Relaxed surfaces of BLu (Cmcm)

Miller indices refer to the conventional cell with roughly a = 3.4 Å, b = 12.4 Å, c = 3.1 Å. A slab's termination, or an adsorbate's site, needn't be the most stable one. Unless it was free, the lattice is the bulk crystal's, which may come from another functional.

A (010) slab (6 B and 6 Lu atoms), relaxed in r2SCAN:
12
Lattice="3.1521 0 0 0 3.4384 0 0 0 30.5749" pbc="T T F"
Lu 2.364 0 7.694
B 0.788 1.719 8.803
B 2.364 1.719 9.504
Lu 0.788 0 10.714
Lu 2.364 1.719 13.726
B 0.788 0 14.977
B 2.364 0 15.598
Lu 0.788 1.719 16.849
Lu 2.364 0 19.861
B 0.788 1.719 21.071
B 2.364 1.719 21.771
Lu 0.788 0 22.881

A (130) slab (12 B and 12 Lu atoms), relaxed in r2SCAN:
24
Lattice="3.1521 0 0 0 7.9946 0 0 0 28.9916" pbc="T T F"
Lu 2.364 2.178 7.79
B 2.364 4.709 7.818
B 0.788 4.165 7.963
Lu 0.788 6.686 8.223
Lu 2.364 4.326 10.324
B 2.364 6.861 10.325
Lu 0.788 0.962 10.836
B 0.788 6.392 10.762
Lu 2.364 6.568 12.863
B 2.364 1.128 12.966
B 0.788 0.632 13.372
Lu 0.788 3.186 13.499
Lu 2.364 0.789 15.492
B 2.364 3.342 15.62
B 0.788 2.846 16.025
Lu 0.788 5.401 16.128
Lu 2.364 3.012 18.155
B 2.364 5.577 18.229
B 0.788 5.108 18.667
Lu 0.788 7.644 18.668
Lu 2.364 5.283 20.769
B 2.364 7.804 21.029
Lu 0.788 1.797 21.202
B 0.788 7.261 21.174

A (131) slab (14 B and 14 Lu atoms), relaxed in r2SCAN:
28
Lattice="4.6646 0 0 0.8628 7.0328 0 0 0 28.0408" pbc="T T F"
Lu 1.617 5.107 7.706
B 4.154 0.147 7.915
Lu 1.803 1.19 8.187
B 3.956 6.034 8.432
Lu 4.129 3.699 9.673
B 2.851 5.929 9.693
B 1.783 4.776 10.322
Lu 5.222 7.03 10.374
B 0.725 4.718 11.647
Lu 1.999 2.532 11.731
B 4.327 3.577 12.323
Lu 3.057 5.777 12.278
B 3.268 3.565 13.669
Lu 4.539 1.369 13.771
Lu 0.934 4.636 14.27
B 2.206 2.441 14.372
B 1.146 2.429 15.718
Lu 2.417 0.228 15.762
Lu 3.475 3.474 16.31
B 4.749 1.287 16.394
B 3.69 1.229 17.719
Lu 1.114 6.008 17.667
B 2.623 0.077 18.348
Lu 1.345 2.306 18.368
B 2.38 7.004 19.609
Lu 3.671 4.815 19.854
B 1.319 5.858 20.126
Lu 3.857 0.899 20.335

A (170) slab (14 B and 14 Lu atoms), relaxed in r2SCAN:
28
Lattice="3.1521 0 0 0 13.4959 0 0 0 25.8017" pbc="T T F"
Lu 0.788 11.262 7.671
B 2.364 9.332 8.084
B 0.788 8.893 8.461
Lu 2.364 6.991 9.053
Lu 0.788 0.949 9.188
B 2.364 12.384 9.436
B 0.788 12.077 10.046
Lu 2.364 10.036 10.509
Lu 0.788 4.094 10.749
B 2.364 1.975 10.967
B 0.788 1.683 11.584
Lu 2.364 13.085 11.906
Lu 0.788 7.164 12.329
B 2.364 5.032 12.594
B 0.788 4.768 13.208
Lu 2.364 2.636 13.472
Lu 0.788 10.211 13.895
B 2.364 8.117 14.218
B 0.788 7.826 14.835
Lu 2.364 5.707 15.052
Lu 0.788 13.261 15.293
B 2.364 11.219 15.756
B 0.788 10.912 16.366
Lu 2.364 8.851 16.614
Lu 0.788 2.809 16.748
B 2.364 0.907 17.341
B 0.788 0.468 17.718
Lu 2.364 12.034 18.13

A (151) slab (14 B and 14 Lu atoms), relaxed in r2SCAN:
28
Lattice="4.6646 0 0 -1.6718 8.4294 0 0 0 26.6492" pbc="T T F"
Lu -0.518 3.205 7.756
B 2.892 5.152 8.394
B 1.829 3.895 8.612
Lu 0.54 6.083 8.884
Lu 1.988 1.43 9.36
B 0.72 3.55 9.854
B -0.351 2.235 10.156
Lu 3.094 4.422 10.751
Lu 2.873 8.116 10.961
B 3.281 1.855 11.464
B 2.201 0.609 11.836
Lu 0.914 2.73 12.295
Lu 0.733 6.536 12.673
B 1.141 0.264 13.136
B 3.065 7.412 13.514
Lu 3.473 1.14 13.977
Lu 3.292 4.946 14.354
B 2.006 7.067 14.813
B 0.925 5.821 15.185
Lu -0.338 7.989 15.688
Lu 1.112 3.254 15.898
B -0.108 5.441 16.494
B 3.486 4.126 16.795
Lu 2.219 6.246 17.289
Lu 3.667 1.593 17.766
B 2.377 3.781 18.037
B 1.315 2.523 18.255
Lu 0.059 4.471 18.894

A (101) slab (18 B and 18 Lu atoms), relaxed in r2SCAN:
36
Lattice="4.6646 0 0 0 12.2169 0 0 0 24.534" pbc="T T F"
Lu 0.694 1.717 7.775
Lu 3.026 4.391 7.775
B 3.027 0.705 7.851
B 0.695 5.403 7.851
Lu 4.117 7.451 8.567
Lu 1.785 10.875 8.567
B 1.736 6.242 8.827
B 4.068 12.083 8.827
B 0.546 0.3 9.981
B 2.878 5.808 9.981
Lu 2.809 1.616 10.154
Lu 0.476 4.492 10.154
Lu 1.602 7.793 10.958
Lu 3.934 10.533 10.958
B 3.951 6.607 11.067
B 1.619 11.718 11.067
B 2.663 0.102 12.267
Lu 0.33 1.347 12.267
Lu 2.663 4.762 12.267
B 0.33 6.007 12.267
B 1.374 6.607 13.467
B 3.706 11.718 13.467
Lu 3.724 7.793 13.576
Lu 1.391 10.533 13.576
Lu 2.517 1.616 14.38
Lu 0.184 4.492 14.38
B 0.115 0.3 14.553
B 2.447 5.808 14.553
B 3.589 6.242 15.707
B 1.257 12.083 15.707
Lu 1.208 7.451 15.967
Lu 3.54 10.875 15.967
B 2.298 0.705 16.683
B 4.631 5.403 16.683
Lu 4.631 1.717 16.759
Lu 2.299 4.391 16.759

A (111) slab (14 B and 14 Lu atoms), relaxed in r2SCAN:
28
Lattice="4.6646 0 0 -1.2673 6.218 0 0 0 29.9573" pbc="T T F"
B 4.175 0.334 7.801
Lu 1.843 1.41 7.819
Lu -0.51 4.487 8.368
B 1.852 5.688 8.709
B 0.72 6.032 9.913
Lu 4.376 1.096 10.177
Lu 1.996 3.958 10.668
B -0.345 5.145 10.906
B 3.269 5.552 12.188
Lu 2.192 0.542 12.422
Lu -0.133 3.495 12.985
B 2.202 4.712 13.199
B 1.136 5.12 14.464
Lu 0.075 0.121 14.699
Lu 2.406 3.058 15.258
B 0.077 4.277 15.493
B 3.676 4.685 16.758
Lu 1.347 5.902 16.972
Lu 0.289 2.637 17.536
B 2.609 3.846 17.769
B 1.559 4.252 19.051
Lu -0.783 5.439 19.289
Lu 2.769 2.083 19.78
B 0.493 3.365 20.044
B -0.638 3.709 21.248
Lu 1.724 4.91 21.589
Lu 0.638 1.769 22.139
B 2.97 2.845 22.156

A (150) slab (14 B and 14 Lu atoms), relaxed in r2SCAN:
28
Lattice="3.1521 0 0 0 10.5453 0 0 0 27.7402" pbc="T T F"
Lu 0.788 5.645 7.674
B 2.364 3.673 7.759
B 0.788 3.174 8.054
Lu 2.364 1.206 8.349
B 2.364 6.444 9.587
Lu 0.788 8.567 9.619
B 0.788 6.067 10.146
Lu 2.364 3.969 10.275
Lu 0.788 0.826 11.576
B 2.364 9.23 11.591
Lu 2.364 6.756 12.14
B 0.788 8.876 12.139
B 2.364 1.524 13.626
Lu 0.788 3.653 13.613
B 0.788 1.139 14.114
Lu 2.364 9.556 14.128
B 2.364 4.333 15.601
Lu 0.788 6.453 15.6
B 0.788 3.978 16.149
Lu 2.364 1.837 16.164
Lu 0.788 9.239 17.465
B 2.364 7.141 17.594
Lu 2.364 4.642 18.122
B 0.788 6.765 18.153
Lu 0.788 1.458 19.391
B 2.364 10.035 19.686
B 0.788 9.535 19.981
Lu 2.364 7.564 20.067

A (061) slab (14 B and 14 Lu atoms), relaxed in r2SCAN:
28
Lattice="3.4384 0 0 1.7192 11.2577 0 0 0 27.266" pbc="T T F"
Lu 3.438 2.055 7.669
B 1.719 3.77 7.981
Lu 3.438 5.021 9.19
B 1.719 2.869 9.345
Lu 1.719 10.525 9.432
B 1.719 1.183 9.588
B 1.719 0.212 10.992
Lu 3.438 2.225 11.141
Lu 1.719 7.819 11.124
B 3.438 9.776 11.246
Lu 1.719 5.129 12.674
B 3.438 8.814 12.68
Lu 1.719 10.784 12.833
B 3.438 7.137 12.962
B 3.438 6.121 14.304
Lu 1.719 2.474 14.433
B 3.438 4.444 14.586
Lu 1.719 8.129 14.592
B 3.438 3.482 16.02
Lu 1.719 5.439 16.142
Lu 3.438 11.033 16.125
B 3.438 1.789 16.274
B 3.438 0.817 17.678
Lu 1.719 2.733 17.833
B 1.719 10.389 17.921
Lu 3.438 8.237 18.076
B 1.719 9.488 19.285
Lu 3.438 11.203 19.597

A (152) slab (18 B and 18 Lu atoms), relaxed in r2SCAN:
36
Lattice="7.0855 0 0 0.2663 7.5601 0 0 0 25.4685" pbc="T T F"
Lu 1.044 2.925 7.621
B 2.305 0.836 7.788
Lu 4.258 2.28 7.882
B 2.915 4.311 8.233
Lu 0.468 7.311 8.701
B 1.679 5.042 9.005
Lu 3.74 6.556 8.987
B 2.051 1.36 9.303
Lu 6.521 4.274 10.088
B 0.799 2.03 10.172
B 1.464 5.799 10.463
Lu 2.875 3.476 10.572
Lu 5.664 1.178 11.24
B 7.254 6.484 11.328
Lu 1.948 0.385 11.675
B 0.586 2.679 11.726
Lu 5.082 5.658 12.547
B 6.387 3.372 12.582
Lu 1.318 4.88 12.921
B 7.099 7.166 12.886
B 5.547 0.299 13.742
Lu 4.185 2.593 13.793
B 6.231 4.055 14.141
Lu 0.469 1.8 14.228
Lu 3.525 7.062 14.896
B 4.936 4.739 15.005
B 5.334 0.948 15.296
Lu 6.964 6.264 15.38
B 4.083 1.618 16.166
Lu 2.66 3.982 16.481
B 4.721 5.496 16.463
Lu 5.932 3.227 16.768
B 3.485 6.227 17.236
Lu 1.876 0.698 17.587
B 3.829 2.142 17.68
Lu 5.09 0.053 17.847

A (261) slab (18 B and 18 Lu atoms), relaxed in r2SCAN:
36
Lattice="7.1809 0 0 -2.4696 7.6036 0 0 0 25.1654" pbc="T T F"
Lu 4.895 5.36 7.756
Lu 4.505 1.499 7.944
B 3.961 7.562 7.866
B 2.621 6.689 7.989
B 1.077 6.751 8.566
Lu 1.45 0.606 8.902
Lu 2.035 4.396 8.89
B -0.164 5.765 9.097
B -1.526 5.846 10.067
Lu -0.691 3.439 10.172
B 4.27 4.882 10.268
Lu 3.521 7.34 10.342
B 2.886 4.962 11.249
Lu 3.699 2.529 11.321
Lu 0.664 6.415 11.394
B 1.507 4.008 11.475
B 0.131 4.058 12.487
Lu 0.966 1.653 12.559
Lu 5.094 5.465 12.606
B 5.929 3.061 12.678
B 4.553 3.11 13.69
Lu 5.396 0.703 13.772
Lu 2.361 4.589 13.844
B 3.174 2.156 13.916
Lu 0.07 7.382 14.823
B 1.79 2.236 14.897
Lu -0.43 3.68 14.993
B 0.405 1.272 15.099
B 6.224 1.354 16.069
Lu 4.025 2.722 16.275
Lu 4.61 6.513 16.264
B 4.983 0.367 16.599
B 3.439 0.429 17.176
Lu 1.555 5.619 17.222
B -0.37 7.16 17.299
Lu 1.165 1.758 17.41
